Relaxed structures: P21/m ZrTe3(001) on P-1 Ca2V2O7(001)

4 cells of ZrTe3(001) on 2 of Ca2V2O7(001), with [110] along [010]; the film is strained by +0.1% and −3.0% in the plane and +1.0% along its normal. The learned potential PET-MAD placed the film on the substrate, for up to three pairs of terminations. DFT then relaxed up to 6 Å on each side of the interface, with the rest of the substrate held and the rest of the film rigid, and the same atoms of each slab alone.

The strained slab of P21/m ZrTe3(001) alone (48 Te and 16 Zr atoms), relaxed in r2SCAN+rVV10:
64
Lattice="0.8379 6.8643 0 -13.2973 0 0 0 0 30.24" pbc="T T F"
Te -9.37 0.406 6.605
Te -1.092 1.31 6.589
Te -5.837 2.122 6.605
Te -10.855 3.026 6.589
Te -2.303 3.838 6.605
Te -7.321 4.742 6.589
Te -12.067 5.554 6.605
Te -3.787 6.458 6.589
Zr -3.462 1.711 8.304
Zr 0.072 3.427 8.304
Zr -9.692 5.143 8.304
Zr -6.158 6.859 8.304
Te -11.879 0.858 9.46
Te -8.345 2.574 9.461
Te -4.811 4.29 9.461
Te -1.278 6.006 9.461
Te -5.228 0.852 10.554
Te -1.694 2.568 10.554
Te -11.458 4.284 10.553
Te -7.924 6 10.553
Zr -10.11 1.714 11.702
Zr -6.576 3.43 11.702
Zr -3.042 5.146 11.702
Zr 0.492 6.862 11.702
Te -2.736 0.371 13.443
Te -7.703 1.306 13.379
Te -12.5 2.088 13.443
Te -4.169 3.022 13.379
Te -8.966 3.804 13.443
Te -0.635 4.738 13.379
Te -5.432 5.52 13.443
Te -10.399 6.454 13.379
Te -5.245 0.823 16.781
Te -1.711 2.539 16.781
Te -11.474 4.255 16.781
Te -7.941 5.971 16.781
Te -10.022 1.611 16.852
Te -6.488 3.327 16.852
Te -2.954 5.043 16.852
Te 0.579 6.759 16.852
Zr -7.622 1.198 18.528
Zr -4.088 2.914 18.528
Zr -0.554 4.63 18.528
Zr -10.318 6.346 18.528
Te -2.745 0.344 19.698
Te -12.508 2.06 19.698
Te -8.974 3.776 19.698
Te -5.441 5.492 19.698
Te -9.387 0.338 20.742
Te -5.853 2.054 20.742
Te -2.32 3.77 20.742
Te -12.083 5.486 20.742
Zr -0.977 1.196 21.925
Zr -10.74 2.912 21.925
Zr -7.206 4.628 21.925
Zr -3.672 6.344 21.925
Te -11.877 0.787 23.596
Te -3.367 1.592 23.626
Te -8.343 2.504 23.596
Te 0.167 3.308 23.626
Te -4.809 4.22 23.596
Te -9.596 5.024 23.626
Te -1.276 5.936 23.596
Te -6.063 6.74 23.626

The interface (24 Ca, 84 O, 48 Te, 24 V and 16 Zr atoms), relaxed in r2SCAN+rVV10:
196
Lattice="0.8379 6.8643 0 -13.2973 0 0 0 0 51.84" pbc="T T F"
O -11.96 0.09 6.525
O -5.311 0.09 6.525
O -8.718 5.498 7.207
O -2.069 5.498 7.207
V -10.088 6.657 7.711
V -3.44 6.657 7.711
O -6.635 3.547 7.966
O 0.013 3.547 7.966
O -10.235 1.297 8.274
O -3.586 1.297 8.274
V -7.761 4.713 8.443
V -1.112 4.713 8.443
Ca -11.115 3.4 8.704
Ca -4.466 3.4 8.704
O -10.918 5.762 8.91
O -4.27 5.762 8.91
Ca -8.079 1.491 9.018
Ca -1.43 1.491 9.018
O -8.847 3.724 9.345
O -2.198 3.724 9.345
O -7.106 5.923 9.434
O -0.458 5.923 9.434
O -12.881 1.528 10.493
O -6.232 1.528 10.493
O -11.351 3.742 11.017
O -4.702 3.742 11.017
Ca -11.961 6.041 11.009
Ca -5.312 6.041 11.009
O -9.16 1.696 11.115
O -2.511 1.696 11.115
O -9.728 6.208 11.549
O -3.08 6.208 11.549
Ca -8.978 4.03 11.624
Ca -2.329 4.03 11.624
V -12.299 2.507 11.754
V -5.65 2.507 11.754
V -9.634 0.553 12.216
V -2.985 0.553 12.216
O -7.266 6.394 12.361
O -0.617 6.394 12.361
O -6.95 3.243 12.556
O -0.302 3.243 12.556
O -11.319 1.535 12.812
O -4.67 1.535 12.812
O -11.851 5.657 13.585
O -5.202 5.657 13.585
O -9.571 3.948 13.842
O -2.922 3.948 13.842
O -9.238 0.823 14.019
O -2.589 0.823 14.019
V -6.864 6.652 14.17
V -0.215 6.652 14.17
V -10.855 4.715 14.659
V -4.206 4.715 14.659
O -6.783 1.019 14.855
O -0.134 1.019 14.855
Ca -7.561 3.188 14.854
Ca -0.913 3.188 14.854
Ca -11.176 1.222 15.269
Ca -4.528 1.222 15.269
O -7.354 5.507 15.268
O -0.705 5.507 15.268
O -11.812 3.511 15.455
O -5.163 3.511 15.455
O -10.23 5.742 15.854
O -3.582 5.742 15.854
O -9.37 1.34 16.824
O -2.721 1.34 16.824
O -7.788 3.571 17.223
O -1.139 3.571 17.223
O -12.246 1.575 17.41
O -5.598 1.575 17.41
Ca -8.424 5.86 17.408
Ca -1.775 5.86 17.408
Ca -12.038 3.894 17.823
Ca -5.39 3.894 17.823
O -6.168 6.063 17.823
O 0.481 6.063 17.823
V -8.745 2.367 18.019
V -2.096 2.367 18.019
V -12.736 0.43 18.508
V -6.087 0.43 18.508
O -10.362 6.26 18.659
O -3.713 6.26 18.659
O -10.029 3.134 18.836
O -3.38 3.134 18.836
O -7.749 1.426 19.093
O -1.1 1.426 19.093
O -8.281 5.548 19.866
O -1.632 5.548 19.866
O -12.659 3.877 20.127
O -5.988 3.884 20.107
O -12.354 0.683 20.317
O -5.68 0.721 20.296
V -9.973 6.542 20.443
V -3.314 6.549 20.465
V -7.299 4.588 20.918
O -9.878 0.912 21.049
V -0.653 4.606 20.953
O -3.226 0.909 21.134
Ca -10.645 3.068 21.076
Ca -3.972 3.093 21.079
Ca -7.631 1.05 21.536
O -8.259 3.344 21.625
O -10.413 5.4 21.564
O -3.818 5.43 21.564
Ca -0.992 1.077 21.661
O -1.593 3.379 21.727
O -6.753 5.563 22.202
O -0.045 5.603 22.192
O -12.412 1.159 23.236
O -5.894 1.201 23.169
O -10.814 3.449 23.366
O -4.18 3.396 23.366
O -8.804 1.373 23.509
Ca -11.502 5.682 23.633
O -2.032 1.301 23.753
Ca -5.075 5.679 23.827
Ca -8.515 3.716 23.914
Ca -1.89 3.641 24.084
V -5.246 2.356 24.221
V -11.765 2.33 24.287
O -9.315 5.839 24.288
O -2.806 5.778 24.267
V -9.275 0.375 24.772
O -6.41 3.454 24.767
V -2.916 0.36 24.872
O 0.307 3.313 24.879
O -4.26 1.517 25.424
O -10.639 1.565 25.425
O -7 6.714 25.389
O -1.068 6.779 26.051
Te -2.477 3.847 28.075
Te -12.223 5.634 28.16
Te -9.569 0.474 28.32
Te -6.064 2.154 28.281
Te -7.565 4.823 28.334
Te -11.093 3.116 28.402
Te -4.001 6.532 28.367
Te -1.267 1.398 28.549
Zr -7.224 0.084 30.048
Zr -3.708 1.833 30.032
Zr -0.162 3.598 30.037
Zr -9.931 5.254 30.044
Te -12.118 0.977 31.183
Te -8.581 2.68 31.184
Te -5.047 4.394 31.172
Te -1.529 6.123 31.173
Te -5.467 0.968 32.273
Te -1.947 2.708 32.265
Te -11.706 4.413 32.275
Te -8.169 6.115 32.276
Zr -0.589 0.116 33.428
Zr -10.353 1.832 33.428
Zr -6.819 3.548 33.428
Zr -3.285 5.264 33.428
Te -7.946 1.424 35.105
Te -4.412 3.14 35.105
Te -0.878 4.856 35.105
Te -10.642 6.573 35.105
Te -2.979 0.49 35.169
Te -12.742 2.206 35.169
Te -9.209 3.922 35.169
Te -5.675 5.638 35.169
Te -5.487 0.942 38.507
Te -1.954 2.658 38.507
Te -11.717 4.374 38.507
Te -8.183 6.09 38.507
Te -0.501 0.013 38.578
Te -10.265 1.729 38.578
Te -6.731 3.445 38.578
Te -3.197 5.161 38.578
Zr -7.865 1.317 40.254
Zr -4.331 3.033 40.254
Zr -0.797 4.749 40.254
Zr -10.561 6.465 40.254
Te -2.988 0.462 41.424
Te -12.751 2.178 41.424
Te -9.217 3.894 41.424
Te -5.683 5.61 41.424
Te -9.63 0.456 42.468
Te -6.096 2.172 42.468
Te -2.562 3.888 42.468
Te -12.326 5.604 42.468
Zr -1.219 1.314 43.651
Zr -10.983 3.03 43.651
Zr -7.449 4.746 43.651
Zr -3.915 6.463 43.651
Te -12.12 0.906 45.322
Te -8.586 2.622 45.322
Te -5.052 4.338 45.322
Te -1.518 6.054 45.322
Te -3.609 1.71 45.352
Te -0.076 3.427 45.352
Te -9.839 5.143 45.352
Te -6.305 6.859 45.352
